Relaxed structures from a DFT study of interstitial H in amorphous In-Ga-Zn oxide (In:Ga:Zn = 3:2:1)

They can include metastable forms and reference structures, such as a clean host or a free molecule. Learned potentials proposed many of the starting structures, and made any amorphous part.

A periodic cell (Ga24HIn36O102Zn12, charge +1), relaxed in r2SCAN:
175
Lattice="13.0773 0 0 0 13.0773 0 0 0 13.0773" pbc="T T T"
In 1.592 0.609 0.018
O 7.27 1.143 0.018
In 1.056 3.896 0.302
O 5.295 6.703 0.457
O 0.882 10.442 0.549
In 10.578 9.382 0.565
Ga 11.802 1.278 0.699
In 8.72 12.781 0.818
In 9.056 5.17 0.935
O 12.584 8.187 0.952
O 2.935 4.795 1.071
O 3.202 8.92 1.066
O 2.764 12.363 1.233
O 1.929 2.198 1.34
O 7.65 11.111 1.358
O 0.009 0.167 1.476
O 4.861 1.384 1.475
Zn 7.729 8.474 1.544
Ga 1.27 8.767 1.574
In 6.783 2.246 1.818
O 5.448 3.958 1.775
O 11.329 2.416 2.086
O 8.445 3.556 2.141
O 0.253 4.589 2.102
O 7.884 6.576 2.12
O 10.943 10.899 2.057
O 10.507 5.805 2.202
In 12.433 6.471 2.261
In 12.952 11.332 2.292
In 3.624 2.895 2.375
O 1.422 7.064 2.426
O 6.087 9.21 2.372
Zn 4.237 12.825 2.373
In 5.986 5.868 2.459
O 9.56 8.657 2.461
O 8.833 0.738 2.575
Ga 4.336 8.623 2.605
Ga 2.683 5.763 2.66
Ga 9.658 2.365 2.824
Zn 1.32 0.829 2.943
O 4.21 6.813 3.104
Ga 6.816 10.847 3.149
Ga 12.586 3.328 3.158
O 0.817 9.663 3.152
O 5.864 12.464 3.301
Ga 10.042 10.117 3.517
O 3.19 0.992 3.614
In 9.517 6.871 3.78
O 6.599 2.217 3.924
O 2.953 4.305 3.864
O 0.6 2.198 4.039
O 8.586 11.129 3.981
O 3.703 9.541 4.066
O 0.691 12.262 4.095
O 11.844 7.038 4.247
O 6.288 5.123 4.399
Zn 9.226 13.036 4.361
O 9.402 2.312 4.629
O 11.694 3.943 4.59
Zn 12.848 8.687 4.616
Zn 2.044 10.553 4.578
Ga 6.247 0.585 4.672
In 7.813 3.772 4.837
O 11.221 9.79 4.872
O 6.283 10.417 5.011
Zn 1.777 3.321 5.101
O 9.214 5.351 5.193
O 10.922 0.01 5.273
Ga 3.26 0.479 5.361
O 8.762 8.248 5.376
Ga 4.893 9.353 5.506
Ga 12.733 12.766 5.517
In 4.76 5.764 5.578
O 5.714 7.683 5.683
O 7.7 13.072 5.703
O 4.954 0.879 5.936
In 11.069 2.297 5.879
In 11.909 5.521 5.863
O 1.085 9.412 5.89
O 2.903 11.855 5.861
Zn 7.816 10.964 5.974
O 2.939 6.436 6.062
O 2.469 1.82 6.422
Ga 7.332 7.933 6.511
O 12.747 1.237 6.614
In 10.35 8.935 6.599
O 0.886 3.813 6.786
O 0.288 6.61 6.802
Zn 2.386 8.103 6.769
O 8.014 3.319 6.935
O 12.654 11.672 7.026
O 3.878 9.469 7.073
O 9.385 10.818 7.119
O 10.982 3.89 7.24
O 4.905 4.331 7.207
Zn 1.773 5.421 7.251
O 10.815 6.913 7.252
In 7.926 1.165 7.424
In 9.379 5.273 7.375
Ga 0.514 10.129 7.526
Ga 3.497 11.349 7.546
O 10.007 1.225 7.624
Ga 0.933 2.14 7.579
In 4.208 2.192 7.575
O 7.706 6.477 7.628
O 7.14 9.328 7.728
In 10.786 12.357 7.65
O 11.934 9.23 8.023
Zn 6.589 3.701 8.108
O 6.098 1.668 8.345
Ga 12.573 7.417 8.252
O 1.263 8.492 8.405
O 5.132 11.261 8.434
O 3.669 0.207 8.545
O 1.912 11.055 8.575
O 7.64 12.666 8.885
O 2.393 5.928 8.959
Ga 5.579 12.956 9.017
In 10.405 2.699 9.115
O 5.321 7.221 9.056
In 5.417 9.309 9.118
In 8.38 10.617 9.094
In 4.335 5.274 9.19
O 0.946 1.416 9.294
O 3.607 3.219 9.275
Ga 7.005 6.602 9.32
O 9.723 4.806 9.468
O 10.452 11.552 9.581
O 6.492 4.791 9.668
O 9.566 8.976 9.774
O 12.539 6.647 9.947
Zn 11.304 9.787 9.894
In 2.078 12.773 9.921
O 12.174 3.362 10.028
O 8.473 2.472 10.075
In 2.057 9.232 10.154
O 11.079 0.929 10.364
O 6.933 9.924 10.494
Ga 12.733 1.705 10.725
O 5.846 0.133 10.797
In 1.621 5.605 10.794
O 13.02 9.521 10.804
In 7.799 0.757 10.89
In 8.216 4.406 10.928
In 11.395 5.084 10.89
O 7.944 6.738 10.87
O 4.065 9.133 10.875
Ga 3.312 2.639 10.954
O 3.871 5.666 11.293
Ga 9.017 8.149 11.294
O 2.135 11.047 11.317
Ga 10.56 12.443 11.318
O 3.027 0.846 11.529
O 1.866 3.626 11.477
O 0.362 12.864 11.464
O 1.824 7.627 11.685
O 8.646 12.103 11.739
In 12.745 7.671 11.933
O 4.811 2.807 12.008
Ga 0.174 11.009 11.967
O 9.889 4.564 12.24
In 3.93 7.565 12.246
O 10.643 7.788 12.185
O 11.348 10.957 12.23
O 13.055 5.505 12.274
In 6.982 10.696 12.401
In 5.07 0.705 12.593
O 12.926 2.158 12.593
H 6.976 5.836 12.562
O 7.152 4.892 12.749
O 8.427 9.07 12.843
In 4.804 4.659 12.916
O 10.441 0.435 12.997
In 3.269 10.785 13.037
O 5.166 11.592 12.986

A periodic cell (Ga24HIn36O102Zn12, charge +1), relaxed in HSE06:
175
Lattice="13.0773 0 0 0 13.0773 0 0 0 13.0773" pbc="T T T"
In 1.589 0.604 0.013
O 7.251 1.16 0.033
In 1.043 3.888 0.288
O 5.287 6.697 0.441
In 10.584 9.383 0.563
O 0.872 10.445 0.552
Ga 11.803 1.273 0.703
In 8.696 12.822 0.812
In 9.064 5.165 0.94
O 12.6 8.168 0.941
O 2.917 4.793 1.06
O 3.201 8.938 1.053
O 2.785 12.369 1.195
O 1.915 2.197 1.317
O 7.646 11.148 1.347
O 0.012 0.157 1.472
O 4.85 1.403 1.476
Zn 7.728 8.446 1.547
Ga 1.272 8.765 1.569
In 6.753 2.294 1.793
O 5.423 3.975 1.781
O 11.326 2.411 2.088
O 8.46 3.522 2.079
O 0.201 4.59 2.055
O 7.868 6.549 2.129
O 10.974 10.844 2.064
O 10.498 5.828 2.202
In 12.43 6.477 2.261
O 6.09 9.223 2.348
In 12.96 11.328 2.289
In 3.588 2.9 2.352
O 1.421 7.06 2.423
Zn 4.227 12.849 2.378
In 5.978 5.859 2.484
O 9.55 8.639 2.466
O 8.905 0.699 2.589
Ga 2.69 5.769 2.647
Ga 4.341 8.631 2.583
Ga 9.649 2.349 2.819
Zn 1.295 0.83 2.949
Ga 12.568 3.346 3.148
O 4.214 6.825 3.07
O 0.83 9.667 3.146
Ga 6.819 10.851 3.136
O 5.854 12.457 3.308
Ga 10.042 10.092 3.513
O 3.167 0.987 3.61
O 2.922 4.297 3.827
In 9.518 6.863 3.788
O 6.658 2.208 3.893
O 0.596 2.224 4.011
O 8.592 11.11 3.969
O 3.718 9.535 4.054
O 0.656 12.263 4.098
O 11.854 7.033 4.244
O 6.258 5.09 4.415
Zn 9.242 13.01 4.362
O 9.424 2.349 4.623
O 11.727 3.96 4.611
Zn 12.851 8.698 4.604
Zn 2.058 10.541 4.589
Ga 6.258 0.595 4.652
In 7.808 3.766 4.861
O 11.212 9.773 4.874
O 6.298 10.396 4.997
Zn 1.767 3.316 5.097
O 9.185 5.355 5.192
O 10.904 0.001 5.322
Ga 3.272 0.486 5.359
O 8.773 8.241 5.395
Ga 4.903 9.345 5.492
Ga 12.715 12.762 5.528
In 4.795 5.771 5.642
O 5.733 7.681 5.695
O 7.699 13.073 5.691
O 4.961 0.922 5.901
In 11.066 2.313 5.887
In 11.922 5.537 5.867
O 1.079 9.418 5.898
O 2.922 11.863 5.857
Zn 7.827 10.963 5.952
O 2.968 6.432 6.084
O 2.481 1.812 6.431
Ga 7.344 7.94 6.53
O 12.75 1.254 6.584
In 10.357 8.935 6.6
O 0.917 3.802 6.8
O 0.293 6.601 6.822
Zn 2.388 8.107 6.773
O 8.005 3.3 6.938
O 3.878 9.474 7.043
O 12.64 11.681 7.043
O 9.38 10.806 7.123
O 10.972 3.894 7.239
O 4.916 4.332 7.238
O 10.822 6.913 7.233
Zn 1.783 5.421 7.265
In 7.921 1.147 7.411
In 9.389 5.279 7.371
Ga 0.51 10.136 7.531
Ga 3.492 11.331 7.544
O 9.994 1.22 7.642
Ga 0.936 2.128 7.571
In 4.208 2.183 7.587
O 7.724 6.48 7.637
In 10.766 12.35 7.649
O 7.136 9.321 7.754
O 11.933 9.229 8.023
Zn 6.593 3.673 8.136
O 6.101 1.65 8.321
Ga 12.578 7.425 8.255
O 1.264 8.502 8.415
O 3.675 0.204 8.544
O 5.098 11.242 8.476
O 1.907 11.065 8.57
O 7.62 12.659 8.882
O 2.407 5.899 8.98
Ga 5.573 12.944 9.023
In 10.385 2.691 9.123
O 5.337 7.219 9.067
In 8.376 10.615 9.096
In 4.35 5.269 9.207
In 5.433 9.304 9.152
O 0.939 1.401 9.286
O 3.652 3.208 9.295
Ga 7.016 6.596 9.321
O 9.723 4.795 9.46
O 10.431 11.559 9.577
O 6.509 4.792 9.677
O 9.556 8.992 9.79
O 12.504 6.664 9.945
Zn 11.298 9.799 9.901
In 2.085 12.772 9.92
O 12.149 3.34 10.025
O 8.48 2.484 10.119
In 2.047 9.229 10.165
O 11.074 0.919 10.375
O 6.936 9.951 10.508
Ga 12.726 1.689 10.719
O 5.831 0.204 10.788
In 1.647 5.603 10.811
O 13.02 9.518 10.816
In 7.781 0.77 10.885
In 8.232 4.43 10.937
In 11.407 5.074 10.863
O 7.957 6.748 10.865
O 4.054 9.108 10.862
Ga 3.316 2.638 10.966
O 3.877 5.666 11.296
Ga 9.021 8.156 11.304
O 2.143 11.037 11.313
Ga 10.546 12.445 11.324
O 3.022 0.847 11.527
O 1.871 3.628 11.478
O 0.381 12.854 11.464
O 1.826 7.62 11.68
O 8.63 12.139 11.742
In 12.745 7.661 11.925
O 4.788 2.813 12.048
Ga 0.172 11.008 11.971
O 9.899 4.631 12.23
O 13.064 5.499 12.234
In 3.933 7.562 12.235
O 10.653 7.83 12.188
O 11.344 10.96 12.219
In 6.999 10.703 12.413
In 5.061 0.706 12.601
O 12.919 2.144 12.585
H 6.965 5.829 12.588
O 7.163 4.89 12.753
In 4.79 4.669 12.924
O 8.425 9.072 12.853
O 5.17 11.595 12.937
O 10.442 0.423 13.013
In 3.28 10.792 13.022

A periodic cell (Ga24HIn36O102Zn12, charge -1), relaxed in r2SCAN:
175
Lattice="13.0773 0 0 0 13.0773 0 0 0 13.0773" pbc="T T T"
O 7.329 1.076 0.039
In 1.07 3.876 0.373
O 5.397 6.722 0.399
In 10.578 9.373 0.553
O 0.883 10.545 0.585
Ga 11.826 1.273 0.712
O 3.158 12.512 0.708
In 9.002 5.124 0.881
O 12.555 8.275 0.916
In 8.756 12.758 0.859
O 3.232 9.011 1.033
O 1.976 2.146 1.298
O 2.868 4.793 1.278
O 0.074 0.154 1.438
O 7.801 11.018 1.376
O 4.947 1.418 1.477
Zn 7.741 8.439 1.53
Ga 1.272 8.876 1.531
In 6.825 2.436 1.606
O 5.463 4.067 1.645
O 11.387 2.364 2.145
O 0.179 4.629 2.095
O 10.477 5.838 2.124
O 7.872 6.555 2.119
O 10.903 10.886 2.06
In 3.696 2.987 2.21
O 8.544 3.539 2.22
In 12.397 6.524 2.195
O 1.373 7.163 2.319
In 12.883 11.352 2.316
Zn 4.329 12.79 2.278
In 5.935 5.938 2.42
O 6.112 9.228 2.358
O 9.569 8.623 2.463
O 9.114 0.595 2.629
Ga 4.337 8.742 2.584
Ga 2.629 5.909 2.737
Zn 1.316 0.857 2.917
Ga 9.699 2.299 2.886
O 4.203 6.946 3.037
Ga 6.876 10.823 3.143
Ga 12.603 3.355 3.186
O 0.818 9.7 3.158
O 5.987 12.456 3.195
O 2.967 0.13 3.532
Ga 10.04 10.075 3.523
In 9.493 6.82 3.746
O 6.711 2.187 3.771
H 3.608 2.73 3.944
O 0.778 2.328 3.961
O 8.59 11.053 4.049
O 3.676 9.576 4.081
O 0.504 12.247 4.115
O 11.869 7.006 4.227
O 6.19 5.094 4.332
O 2.754 5.075 4.383
Zn 9.212 12.963 4.428
Ga 6.272 0.604 4.562
O 11.653 3.915 4.597
Zn 12.876 8.667 4.61
Zn 2.02 10.624 4.576
O 9.379 2.263 4.685
In 7.75 3.758 4.783
O 11.229 9.746 4.876
Zn 1.967 3.41 5.025
O 6.239 10.44 4.996
O 9.14 5.325 5.167
Ga 3.23 0.38 5.291
O 8.739 8.194 5.372
O 10.832 12.965 5.45
In 4.594 5.72 5.467
Ga 4.882 9.344 5.502
O 5.678 7.657 5.61
Ga 12.663 12.723 5.574
O 7.65 13.06 5.706
O 4.917 0.896 5.766
In 11.011 2.308 5.928
In 11.961 5.495 5.856
O 1.116 9.386 5.909
Zn 7.751 10.928 6.021
O 2.802 11.826 5.969
O 2.461 1.783 6.329
O 12.734 1.276 6.507
Ga 7.279 7.89 6.482
In 10.323 8.896 6.587
O 0.922 3.827 6.727
O 0.327 6.64 6.774
O 7.978 3.326 6.917
O 3.317 6.473 6.868
Zn 2.417 8.135 6.876
O 4.922 4.248 7.107
O 3.929 9.489 7.112
O 9.361 10.776 7.134
O 12.668 11.702 7.128
O 10.995 3.921 7.244
O 10.827 6.877 7.21
In 9.345 5.256 7.342
Zn 1.728 5.411 7.327
In 7.91 1.167 7.417
Ga 0.934 2.146 7.48
In 4.186 2.189 7.485
Ga 0.51 10.128 7.53
O 7.101 9.347 7.65
Ga 3.497 11.356 7.592
O 9.988 1.24 7.658
O 7.682 6.487 7.658
In 10.734 12.34 7.657
O 11.92 9.218 7.995
Zn 6.557 3.688 8.129
Ga 12.566 7.411 8.238
O 6.059 1.646 8.273
O 1.234 8.498 8.449
O 3.657 0.214 8.478
O 1.91 11.024 8.604
O 5.09 11.272 8.558
In 4.207 5.39 8.936
O 7.614 12.658 8.892
Ga 5.567 12.991 9.033
In 10.376 2.702 9.143
O 2.199 5.88 9.103
In 5.434 9.313 9.101
In 8.384 10.607 9.093
O 0.881 1.415 9.199
O 3.596 3.267 9.204
O 5.311 7.253 9.153
O 9.693 4.782 9.44
Ga 6.973 6.545 9.36
O 10.451 11.536 9.588
O 6.425 4.769 9.685
O 9.573 8.948 9.757
In 2.032 12.808 9.846
O 12.416 6.726 9.945
Zn 11.31 9.766 9.882
O 8.435 2.443 10.041
O 12.17 3.364 10.013
In 2.037 9.242 10.183
O 11.061 0.937 10.363
O 6.97 9.861 10.463
Ga 12.723 1.71 10.706
O 5.796 0.255 10.797
O 13.014 9.535 10.825
Ga 3.365 2.696 10.904
In 11.42 5.104 10.853
O 7.966 6.67 10.873
In 7.768 0.776 10.965
In 8.234 4.381 10.958
In 1.722 5.569 10.986
O 4.058 9.203 10.992
O 3.94 5.665 11.267
Ga 9.05 8.07 11.264
O 2.096 11.077 11.286
Ga 10.567 12.451 11.32
O 2.99 0.9 11.37
O 0.33 12.886 11.41
O 1.897 3.582 11.556
O 1.847 7.656 11.739
O 8.671 12.094 11.724
In 12.747 7.671 11.917
O 4.796 2.782 12.039
Ga 0.18 11.034 11.984
O 9.98 4.599 12.215
O 10.66 7.776 12.171
O 11.351 10.968 12.238
O 0.006 5.523 12.293
In 3.959 7.534 12.275
In 7.142 10.627 12.382
In 4.942 0.626 12.62
O 12.916 2.167 12.586
In 5.259 4.711 12.653
O 7.329 4.329 12.818
O 8.466 8.995 12.822
In 3.495 10.711 12.769
O 5.379 11.509 12.893
O 10.465 0.431 13
In 1.613 0.618 12.998

A periodic cell (Ga24HIn36O102Zn12, charge -1), relaxed in HSE06:
175
Lattice="13.0773 0 0 0 13.0773 0 0 0 13.0773" pbc="T T T"
O 7.334 1.102 0.052
In 1.068 3.865 0.368
O 5.376 6.712 0.398
In 10.585 9.373 0.553
O 0.858 10.536 0.591
Ga 11.837 1.267 0.715
O 3.168 12.5 0.693
In 9.01 5.12 0.88
O 12.568 8.247 0.912
In 8.747 12.794 0.858
O 3.225 9.024 1.03
O 1.984 2.139 1.27
O 2.834 4.785 1.312
O 0.085 0.149 1.435
O 7.791 11.064 1.36
O 4.944 1.415 1.467
Zn 7.73 8.419 1.521
Ga 1.267 8.87 1.54
In 6.809 2.435 1.62
O 5.462 4.063 1.623
O 0.107 4.623 2.032
O 10.457 5.865 2.128
O 7.852 6.538 2.122
O 10.931 10.841 2.064
O 11.394 2.343 2.16
In 3.684 2.991 2.188
O 8.556 3.508 2.161
In 12.386 6.526 2.204
O 6.11 9.252 2.329
In 12.891 11.355 2.317
Zn 4.314 12.809 2.286
In 5.926 5.914 2.422
O 1.366 7.162 2.35
O 9.549 8.619 2.462
O 9.135 0.586 2.636
Ga 4.344 8.745 2.569
Ga 2.638 5.921 2.754
Zn 1.311 0.859 2.926
Ga 9.697 2.293 2.88
O 4.216 6.951 3.013
Ga 6.877 10.833 3.129
Ga 12.598 3.367 3.175
O 0.825 9.712 3.16
O 5.974 12.456 3.208
O 2.948 0.1 3.546
Ga 10.036 10.059 3.518
In 9.465 6.82 3.741
O 6.748 2.186 3.769
O 0.818 2.379 3.914
H 3.657 2.71 3.912
O 8.593 11.05 4.032
O 3.691 9.563 4.074
O 0.465 12.263 4.112
O 11.871 7.011 4.223
O 6.18 5.076 4.336
O 2.791 5.068 4.385
Zn 9.217 12.955 4.428
Ga 6.274 0.612 4.558
O 11.699 3.925 4.616
Zn 12.877 8.681 4.605
Zn 2.04 10.609 4.588
O 9.402 2.298 4.677
In 7.748 3.758 4.806
O 11.213 9.732 4.876
Zn 1.963 3.424 5.046
O 6.254 10.415 4.982
O 9.131 5.329 5.163
Ga 3.239 0.372 5.296
O 8.736 8.19 5.381
In 4.6 5.707 5.488
Ga 4.892 9.333 5.495
O 10.811 12.957 5.482
O 5.679 7.645 5.62
Ga 12.638 12.722 5.58
O 7.65 13.067 5.7
O 4.919 0.914 5.751
In 11.93 5.527 5.846
In 11.009 2.332 5.937
O 1.112 9.388 5.921
Zn 7.759 10.93 6
O 2.824 11.82 5.975
O 2.472 1.762 6.339
O 12.732 1.291 6.474
Ga 7.277 7.891 6.489
In 10.318 8.899 6.584
O 0.963 3.805 6.759
O 0.299 6.621 6.797
O 7.971 3.314 6.917
O 3.311 6.467 6.867
Zn 2.431 8.143 6.901
O 4.915 4.244 7.123
O 3.938 9.493 7.099
O 9.355 10.766 7.135
O 12.651 11.706 7.134
O 10.984 3.937 7.234
O 10.808 6.889 7.199
In 9.345 5.26 7.344
Zn 1.714 5.418 7.349
In 7.906 1.155 7.413
Ga 0.938 2.121 7.476
In 4.182 2.179 7.501
Ga 0.504 10.134 7.534
Ga 3.493 11.339 7.604
O 9.979 1.24 7.669
O 7.691 6.486 7.654
O 7.093 9.339 7.664
In 10.717 12.334 7.657
O 11.916 9.22 7.993
Zn 6.549 3.669 8.138
Ga 12.552 7.421 8.242
O 6.06 1.634 8.256
O 3.667 0.208 8.486
O 1.232 8.507 8.462
O 1.901 11.033 8.606
O 5.052 11.254 8.614
In 4.214 5.387 8.937
O 7.591 12.647 8.875
Ga 5.572 12.979 9.041
O 2.216 5.866 9.121
In 5.449 9.308 9.127
In 8.378 10.606 9.088
O 0.877 1.39 9.194
In 10.364 2.688 9.153
O 3.626 3.262 9.22
O 5.318 7.251 9.151
O 9.703 4.765 9.428
Ga 6.978 6.544 9.35
O 10.431 11.544 9.58
O 6.446 4.773 9.682
O 9.565 8.969 9.766
O 12.374 6.741 9.941
Zn 11.304 9.777 9.89
In 2.043 12.804 9.852
O 12.154 3.337 10.007
O 8.45 2.452 10.079
In 2.025 9.235 10.198
O 11.061 0.926 10.375
O 6.978 9.88 10.471
Ga 12.721 1.689 10.704
O 5.794 0.313 10.792
In 11.44 5.085 10.83
O 7.983 6.689 10.849
O 13.014 9.527 10.839
Ga 3.374 2.697 10.915
In 7.754 0.805 10.987
In 8.258 4.41 10.952
In 1.754 5.567 11
O 4.047 9.182 10.993
O 3.958 5.664 11.269
Ga 9.05 8.089 11.268
O 2.102 11.063 11.289
Ga 10.553 12.451 11.324
O 2.99 0.902 11.371
O 0.352 12.876 11.418
O 1.913 3.591 11.566
O 1.85 7.645 11.738
O 8.659 12.132 11.724
In 12.744 7.656 11.912
Ga 0.177 11.029 11.99
O 4.792 2.79 12.057
O 9.991 4.662 12.202
O 0.018 5.518 12.249
O 10.666 7.826 12.17
O 11.345 10.97 12.223
In 3.961 7.526 12.268
In 7.157 10.647 12.384
In 4.931 0.625 12.616
O 12.916 2.157 12.579
In 5.288 4.715 12.636
O 7.345 4.38 12.793
O 8.459 9.007 12.826
In 3.508 10.706 12.758
O 5.378 11.514 12.832
O 10.474 0.419 13.018
In 1.621 0.605 12.998

A periodic cell (Ga24HIn36O102Zn12, charge +1), relaxed in r2SCAN:
175
Lattice="13.0773 0 0 0 13.0773 0 0 0 13.0773" pbc="T T T"
In 1.581 0.627 0.002
O 7.256 1.054 0.034
In 1.049 3.923 0.31
O 5.325 6.825 0.509
In 10.579 9.363 0.563
O 0.919 10.502 0.567
Ga 11.794 1.283 0.701
In 8.732 12.755 0.848
In 8.961 5.141 0.919
O 12.579 8.231 0.933
O 2.933 4.83 1.033
O 2.987 12.465 1.005
O 3.189 8.936 1.069
O 1.903 2.216 1.335
O 4.865 1.508 1.368
O 7.667 11.069 1.363
O 0.026 0.166 1.475
Zn 7.71 8.45 1.542
In 6.793 2.48 1.583
Ga 1.258 8.799 1.577
O 5.383 4.073 1.799
O 11.35 2.433 2.081
O 0.253 4.62 2.113
O 10.469 5.839 2.138
O 7.859 6.567 2.148
O 10.923 10.886 2.056
In 12.395 6.49 2.225
In 3.599 2.967 2.321
O 8.507 3.561 2.254
In 12.912 11.345 2.313
O 1.389 7.091 2.407
O 6.079 9.201 2.393
Zn 4.273 12.94 2.36
In 5.953 5.948 2.535
O 9.546 8.648 2.455
O 9.084 0.611 2.606
Ga 2.649 5.783 2.623
Ga 4.318 8.643 2.606
Zn 1.281 0.877 2.949
Ga 9.688 2.305 2.86
O 4.156 6.845 3.13
Ga 12.576 3.36 3.162
O 0.803 9.688 3.158
Ga 6.81 10.841 3.152
O 5.88 12.477 3.248
Ga 10.022 10.099 3.516
O 3.166 0.998 3.562
O 6.67 2.219 3.752
O 2.928 4.334 3.848
In 9.502 6.857 3.758
O 8.568 11.095 4.004
O 0.585 2.232 4.057
O 3.683 9.556 4.069
O 0.682 12.286 4.103
O 11.825 7.046 4.224
O 6.278 5.121 4.431
Zn 9.263 12.982 4.411
Ga 6.294 0.641 4.579
O 11.675 3.949 4.597
Zn 12.838 8.687 4.614
Zn 2.037 10.574 4.585
O 9.418 2.268 4.668
In 7.833 3.757 4.766
O 11.209 9.789 4.872
O 6.245 10.454 5.007
Zn 1.775 3.355 5.102
O 9.221 5.347 5.188
Ga 3.284 0.496 5.318
O 8.743 8.232 5.379
O 10.931 13.043 5.365
Ga 4.883 9.363 5.501
In 4.743 5.773 5.591
Ga 12.753 12.771 5.554
O 7.684 0.005 5.682
O 5.703 7.691 5.676
O 4.976 0.969 5.827
In 11.856 5.547 5.847
O 2.932 11.878 5.847
In 11.075 2.309 5.913
O 1.078 9.425 5.886
Zn 7.78 10.957 5.988
O 2.935 6.45 6.103
O 2.476 1.823 6.391
Ga 7.319 7.92 6.523
O 12.758 1.251 6.636
In 10.326 8.937 6.595
O 0.914 3.82 6.804
O 0.255 6.614 6.791
Zn 2.387 8.13 6.764
O 8.001 3.328 6.901
O 3.884 9.488 7.079
O 9.368 10.823 7.122
O 12.678 11.689 7.07
O 4.907 4.352 7.213
O 10.979 3.907 7.258
Zn 1.741 5.452 7.274
O 10.783 6.917 7.259
In 7.92 1.167 7.406
In 9.35 5.254 7.379
In 4.224 2.217 7.511
Ga 0.505 10.125 7.53
Ga 3.503 11.37 7.545
O 9.992 1.232 7.646
Ga 0.959 2.15 7.58
In 10.779 12.359 7.647
O 7.683 6.469 7.655
O 7.12 9.355 7.695
O 11.919 9.233 8.016
Zn 6.606 3.721 8.099
Ga 12.539 7.415 8.241
O 6.092 1.681 8.292
O 1.253 8.492 8.397
O 3.661 0.231 8.511
O 5.099 11.277 8.508
O 1.919 11.055 8.565
O 7.606 12.669 8.909
O 2.39 5.929 8.986
Ga 5.572 12.991 9.021
In 10.372 2.704 9.141
O 5.338 7.223 9.076
In 5.421 9.309 9.118
In 8.383 10.61 9.091
In 4.334 5.294 9.181
O 0.994 1.463 9.319
O 3.651 3.217 9.254
Ga 7.006 6.561 9.363
O 9.678 4.791 9.483
O 10.44 11.543 9.581
O 6.458 4.747 9.707
O 9.562 8.953 9.771
O 12.53 6.658 9.94
Zn 11.297 9.778 9.897
In 2.072 12.77 9.899
O 12.156 3.366 10.034
O 8.452 2.459 10.102
In 2.056 9.236 10.135
O 11.089 0.915 10.35
O 6.953 9.891 10.475
Ga 12.723 1.715 10.724
O 5.786 0.404 10.765
In 1.644 5.623 10.828
O 13.027 9.533 10.801
In 7.813 0.732 10.922
Ga 3.208 2.608 10.869
In 11.385 5.105 10.875
O 7.948 6.681 10.906
O 4.055 9.144 10.886
In 8.207 4.392 11.03
H 5.532 2.903 11.172
O 3.929 5.675 11.317
Ga 9.036 8.09 11.283
O 2.131 11.055 11.291
Ga 10.57 12.438 11.319
O 0.372 12.872 11.449
O 3.039 0.872 11.518
O 1.866 3.635 11.482
O 1.834 7.641 11.686
O 8.655 12.07 11.745
O 4.853 2.883 11.864
In 12.754 7.681 11.92
Ga 0.183 11.018 11.972
O 10.668 7.79 12.162
O 11.361 10.96 12.238
O 9.934 4.62 12.259
O 13.073 5.519 12.268
In 3.932 7.58 12.264
In 7.072 10.61 12.398
In 5.02 0.501 12.644
O 12.927 2.158 12.591
O 8.456 9.012 12.845
O 5.227 11.463 12.831
O 7.195 4.321 12.881
In 5.074 4.819 12.884
O 10.439 0.438 12.982
In 3.298 10.733 12.968
